Relaxed surfaces of SrCaHf2O6 (R-3)

Miller indices refer to the conventional cell with roughly a = 5.6 Å, c = 31.2 Å. A slab's termination, or an adsorbate's site, needn't be the most stable one. Unless it was free, the lattice is the bulk crystal's, which may come from another functional.

A (0001) slab with F added as an adsorbate (2 Ca, 1 F, 4 Hf, 12 O and 2 Sr atoms, net moment 1 μB), relaxed in r2SCAN with the first 11 atoms held:
21
Lattice="5.5952 0 0 -2.7976 4.8456 0 0 0 24.7222" pbc="T T F"
Sr 0 0 6.695
O 1.071 1.95 7.376
O -1.645 2.943 7.376
O 0.574 4.798 7.376
Hf 2.798 1.615 8.384
Hf 0 3.23 8.677
O 2.086 0.071 9.699
O 4.49 1.771 9.699
O 1.816 3.003 9.699
Ca 0 0 10.695
Ca 2.798 1.615 11.528
O -1.795 3.52 12.449
O 0.665 1.554 12.456
O 1.162 4.653 12.513
Hf -0.057 3.266 13.466
Hf 0.068 0.104 13.828
O 1.836 3.265 14.597
O -0.946 4.664 14.726
O -0.661 1.708 14.767
Sr 2.895 1.59 16.007
F 1.957 3.635 16.793

A (0001) slab with F added as an adsorbate (2 Ca, 1 F, 4 Hf, 12 O and 2 Sr atoms, net moment 1 μB), relaxed in r2SCAN with the first 11 atoms held:
21
Lattice="5.5952 0 0 -2.7976 4.8456 0 0 0 24.7222" pbc="T T F"
Sr 0 0 6.695
O 1.071 1.95 7.376
O -1.645 2.943 7.376
O 0.574 4.798 7.376
Hf 2.798 1.615 8.384
Hf 0 3.23 8.677
O 2.086 0.071 9.699
O 4.49 1.771 9.699
O 1.816 3.003 9.699
Ca 0 0 10.695
Ca 2.798 1.615 11.528
O 0.644 1.541 12.4
O 1.168 4.687 12.427
O -1.889 3.497 12.558
Hf 0.006 3.215 13.335
Hf 5.52 0.045 13.915
O 2.013 0.271 14.269
O -0.741 1.781 14.691
O 1.498 3.492 14.722
Sr 2.804 1.931 15.82
F -2.048 4.345 16.021

A (0001) slab (2 Ca, 4 Hf, 12 O and 2 Sr atoms), relaxed in r2SCAN with the first 11 atoms held:
20
Lattice="5.5952 0 0 -2.7976 4.8456 0 0 0 24.7222" pbc="T T F"
Sr 0 0 6.695
O 1.071 1.95 7.376
O -1.645 2.943 7.376
O 0.574 4.798 7.376
Hf 2.798 1.615 8.384
Hf 0 3.23 8.677
O 2.086 0.071 9.699
O 4.49 1.771 9.699
O 1.816 3.003 9.699
Ca 0 0 10.695
Ca 2.798 1.615 11.528
O 0.712 1.539 12.519
O -1.818 3.45 12.522
O 1.105 4.688 12.52
Hf -0.001 3.225 13.54
Hf 2.796 4.84 13.835
O -0.576 1.658 14.841
O 1.646 3.51 14.843
O -1.068 4.511 14.836
Sr 2.795 1.605 15.524
